Relaxed surfaces of SrSnO3 (Pm-3m)

Miller indices refer to the conventional cell with roughly a = 4.1 Å. A slab's termination, or an adsorbate's site, needn't be the most stable one. Unless it was free, the lattice is the bulk crystal's, which may come from another functional.

A (100) slab (12 O, 4 Sn and 4 Sr atoms), relaxed in r2SCAN with the first 10 atoms held:
20
Lattice="4.0599 0 0 0 4.0599 0 0 0 29.6097" pbc="T T F"
O 2.03 0 11.76
O 0 2.03 11.76
Sn 2.03 2.03 11.76
Sr 0 0 13.79
O 2.03 2.03 13.79
O 2.03 0 15.82
O 0 2.03 15.82
Sn 2.03 2.03 15.82
Sr 0 0 17.85
O 2.03 2.03 17.85
Sn 2.03 2.03 7.734
O 2.03 0 7.752
O 0 2.03 7.752
Sr 0 0 9.675
O 2.03 2.03 9.727
O 2.03 0 19.856
O 0 2.03 19.856
Sn 2.03 2.03 19.906
Sr 0 0 21.662
O 2.03 2.03 21.933

A (110) slab (15 O, 5 Sn and 5 Sr atoms), relaxed in r2SCAN with the first 13 atoms held:
25
Lattice="4.0599 0 0 0 5.7416 0 0 0 29.754" pbc="T T F"
Sr 0 0 12.006
O 0 2.871 12.006
Sn 2.03 2.871 12.006
O 2.03 1.435 13.442
O 2.03 4.306 13.442
O 0 0 14.877
Sn 2.03 0 14.877
Sr 0 2.871 14.877
O 2.03 1.435 16.312
O 2.03 4.306 16.312
Sr 0 0 17.748
O 0 2.871 17.748
Sn 2.03 2.871 17.748
O 2.03 1.725 8.104
Sr 0 2.826 9.046
O 0 5.409 9.033
Sn 2.03 0.095 9.163
O 2.03 4.089 10.306
O 2.03 1.147 10.866
O 2.03 1.147 18.888
O 2.03 4.089 19.448
Sn 2.03 0.095 20.591
Sr 0 2.826 20.708
O 0 5.409 20.721
O 2.03 1.725 21.65

A (211) slab (21 O, 7 Sn and 7 Sr atoms), relaxed in r2SCAN with the first 13 atoms held:
35
Lattice="5.7416 0 0 0 7.032 0 0 0 27.0022" pbc="T T F"
Sn 0 1.172 11.844
Sr 0 4.688 11.844
O 2.871 4.688 11.844
O 1.435 0 12.672
O 4.306 0 12.672
O 0 2.344 13.501
Sr 2.871 2.344 13.501
Sn 2.871 5.86 13.501
O 1.435 4.688 14.33
O 4.306 4.688 14.33
Sr 0 0 15.159
O 2.871 0 15.159
Sn 0 3.516 15.159
O 5.67 7.015 7.253
Sr 0.152 2.055 8.491
Sn 0.118 5.726 8.605
O 2.687 2.054 8.717
O 1.862 5.046 9.225
O 4.742 4.284 9.347
Sn 2.897 3.469 10.089
O 5.651 7.028 10.15
Sr 2.91 0.132 10.329
O 1.229 2.524 10.973
O 4.125 2.253 11.191
O 4.125 2.435 15.811
O 1.229 2.164 16.029
Sr 2.91 4.556 16.674
Sn 2.897 1.219 16.913
O 5.651 4.692 16.852
O 4.742 0.404 17.655
O 1.862 6.674 17.777
O 2.687 2.634 18.285
Sn 0.118 5.994 18.397
Sr 0.152 2.633 18.511
O 5.67 4.705 19.749

A (210) slab (36 O, 12 Sn and 12 Sr atoms), relaxed in r2SCAN with the first 24 atoms held:
60
Lattice="8.1198 0 0 0 9.0783 0 0 0 26.2939" pbc="T T F"
Sr 0 1.816 11.331
Sr 4.06 1.816 11.331
O 2.03 6.355 11.331
O 6.09 6.355 11.331
O 2.03 0 12.239
O 6.09 0 12.239
O 0 4.539 12.239
Sn 2.03 4.539 12.239
O 4.06 4.539 12.239
Sn 6.09 4.539 12.239
O 2.03 2.723 13.147
O 6.09 2.723 13.147
Sr 0 7.263 13.147
Sr 4.06 7.263 13.147
O 0 0.908 14.055
Sn 2.03 0.908 14.055
O 4.06 0.908 14.055
Sn 6.09 0.908 14.055
O 2.03 5.447 14.055
O 6.09 5.447 14.055
Sr 0 3.631 14.963
Sr 4.06 3.631 14.963
O 2.03 8.17 14.963
O 6.09 8.17 14.963
O 7.843 2.388 7.934
O 1.795 4.638 7.939
Sr 8.104 8.853 7.998
O 4.181 3.193 8.402
Sn 2.029 2.877 8.609
O 6.317 7.195 8.631
O 1.788 7.317 8.642
Sn 6.054 2.663 8.685
Sr 3.792 5.892 8.992
O 1.921 1.011 9.197
O 5.988 0.974 9.646
Sr 0.054 5.633 9.593
O 6.426 3.728 10.3
Sn 6.037 8.137 10.394
Sn 2.03 8.22 10.395
O 1.946 3.395 10.537
O 4.022 8.17 10.505
O 8.11 8.385 10.504
O 6.005 2.052 15.757
O 4.05 6.14 15.79
O 8.082 6.356 15.789
Sn 6.09 6.305 15.899
Sn 1.977 6.388 15.9
O 2.366 1.719 15.994
O 1.928 4.473 16.648
Sr 4.114 8.892 16.701
O 5.981 4.436 17.097
Sr 7.851 8.633 17.302
Sn 1.994 2.784 17.609
Sn 6.088 2.57 17.685
O 5.848 7.208 17.652
O 2.257 7.331 17.663
O 0.121 2.254 17.892
Sr 4.044 5.672 18.296
O 5.855 0.809 18.355
O 3.783 3.059 18.359
